Relaxed structures: Fm-3m TiN(100) on Fm-3m HfN(100)

5 cells of TiN(100) on 4 of HfN(100), with [031] along [011]; the film is strained by −4.6% and −4.6% in the plane and +1.7% along its normal. The learned potential PET-MAD placed the film on the substrate, for up to three pairs of terminations. DFT then relaxed up to 6 Å on each side of the interface, with the rest of the substrate held and the rest of the film rigid, and the same atoms of each slab alone.

The interface (24 Hf, 54 N and 30 Ti atoms), relaxed in r2SCAN+rVV10:
108
Lattice="6.3839 0 0 0 6.3839 0 0 0 38.4" pbc="T T F"
N 0.007 0 6.755
N 3.199 0 6.755
N 0.007 3.192 6.755
N 3.199 3.192 6.755
Hf 1.601 1.596 6.956
Hf 4.793 1.596 6.956
Hf 1.601 4.788 6.956
Hf 4.793 4.788 6.956
N 1.6 1.595 9.094
N 4.792 1.595 9.094
Hf 0.002 3.191 9.115
Hf 3.194 3.191 9.115
N 1.6 4.787 9.094
N 4.792 4.787 9.094
Hf 0.002 6.383 9.115
Hf 3.194 6.383 9.115
N 0 0 11.367
N 3.192 0 11.367
Hf 1.596 1.596 11.367
Hf 4.788 1.596 11.367
N 0 3.192 11.367
N 3.192 3.192 11.367
Hf 1.596 4.788 11.367
Hf 4.788 4.788 11.367
N 1.595 1.596 13.577
N 4.787 1.596 13.579
Hf 0.017 3.203 13.648
Hf 3.181 3.209 13.648
N 1.595 4.788 13.59
N 4.787 4.788 13.577
Hf 0.01 6.367 13.648
Hf 3.174 6.373 13.648
Hf 1.595 1.596 15.847
Hf 4.787 4.788 15.847
Hf 4.787 1.596 15.867
Hf 1.595 4.788 15.853
N 3.192 0.007 15.958
N 6.376 0.002 15.959
N 3.198 3.191 15.959
N 6.381 3.185 15.959
N 1.595 1.596 18.037
N 4.787 1.596 18.042
N 4.787 4.788 18.037
Hf 3.109 0.095 18.173
Hf 0.08 3.098 18.174
Hf 3.285 3.274 18.173
N 1.595 4.789 18.222
Hf 6.288 6.303 18.174
N 2.286 0.312 20.591
N 0.898 2.884 20.588
N 3.499 4.096 20.59
Ti 1.593 4.79 20.602
N 6.07 5.484 20.589
Ti 0.325 1.006 20.942
N 4.784 1.598 20.905
Ti 2.86 2.19 20.942
Ti 5.376 3.522 20.942
Ti 4.193 6.058 20.942
N 1.592 4.79 22.855
Ti 2.229 0.298 22.951
N 0.32 0.963 22.956
Ti 4.784 1.598 22.995
N 2.865 2.233 22.956
Ti 0.955 2.898 22.951
N 5.419 3.518 22.956
Ti 3.484 4.153 22.951
Ti 6.084 5.427 22.952
N 4.149 6.063 22.956
N 2.23 0.321 25.102
Ti 0.317 0.961 25.065
N 4.784 1.598 25.142
Ti 2.868 2.235 25.064
N 0.954 2.875 25.102
Ti 5.421 3.515 25.065
N 3.507 4.152 25.102
Ti 1.592 4.79 25.075
N 6.061 5.428 25.102
Ti 4.147 6.065 25.064
N 0.316 0.96 27.238
N 2.87 2.236 27.238
N 5.423 3.513 27.238
N 1.593 4.79 27.238
N 4.147 6.067 27.238
Ti 2.23 0.322 27.266
Ti 4.784 1.599 27.266
Ti 0.954 2.875 27.266
Ti 3.507 4.152 27.266
Ti 6.061 5.429 27.266
N 2.229 0.32 29.398
Ti 0.312 0.958 29.38
N 4.782 1.596 29.398
Ti 2.865 2.235 29.38
N 0.952 2.873 29.398
Ti 5.419 3.512 29.38
N 3.505 4.15 29.398
Ti 1.589 4.788 29.38
N 6.059 5.427 29.398
Ti 4.142 6.065 29.38
Ti 2.229 0.32 31.423
Ti 4.783 1.597 31.423
Ti 0.953 2.873 31.423
Ti 3.506 4.15 31.423
Ti 6.06 5.427 31.423
N 0.315 0.96 31.66
N 2.869 2.237 31.66
N 5.422 3.513 31.66
N 1.592 4.79 31.66
N 4.145 6.067 31.66

The strained slab of Fm-3m TiN(100) alone (30 N and 30 Ti atoms), relaxed in r2SCAN+rVV10:
60
Lattice="6.3839 0 0 0 6.3839 0 0 0 24" pbc="T T F"
N 2.231 0.323 6.534
N 4.785 1.599 6.534
N 0.954 2.876 6.534
N 3.508 4.153 6.534
N 6.061 5.43 6.534
Ti 0.316 0.961 6.752
Ti 2.869 2.238 6.752
Ti 5.423 3.515 6.752
Ti 1.593 4.791 6.752
Ti 4.146 6.068 6.752
N 0.316 0.961 8.745
N 2.87 2.238 8.745
N 5.423 3.515 8.745
N 1.593 4.791 8.745
N 4.146 6.068 8.745
Ti 2.231 0.323 8.814
Ti 4.785 1.599 8.814
Ti 0.954 2.876 8.814
Ti 3.508 4.153 8.814
Ti 6.061 5.43 8.814
Ti 0.316 0.961 10.856
Ti 2.869 2.238 10.856
Ti 5.423 3.515 10.856
Ti 1.593 4.791 10.856
Ti 4.146 6.068 10.856
N 2.231 0.323 10.956
N 4.785 1.599 10.956
N 0.954 2.876 10.956
N 3.508 4.153 10.956
N 6.062 5.43 10.956
Ti 2.231 0.323 13.091
N 0.317 0.961 13.063
Ti 4.785 1.6 13.091
N 2.871 2.237 13.063
Ti 0.954 2.877 13.091
N 5.424 3.514 13.063
Ti 3.508 4.153 13.091
N 1.594 4.791 13.063
Ti 6.061 5.43 13.091
N 4.147 6.068 13.063
N 2.229 0.321 15.223
Ti 0.312 0.959 15.205
N 4.783 1.598 15.223
Ti 2.866 2.236 15.205
N 0.953 2.875 15.223
Ti 5.42 3.513 15.205
N 3.506 4.151 15.223
Ti 1.589 4.79 15.205
N 6.06 5.428 15.223
Ti 4.143 6.066 15.205
Ti 2.23 0.321 17.248
Ti 4.784 1.598 17.248
Ti 0.953 2.875 17.248
Ti 3.507 4.152 17.248
Ti 6.06 5.428 17.248
N 0.316 0.961 17.485
N 2.869 2.238 17.485
N 5.423 3.515 17.485
N 1.592 4.792 17.485
N 4.146 6.068 17.485
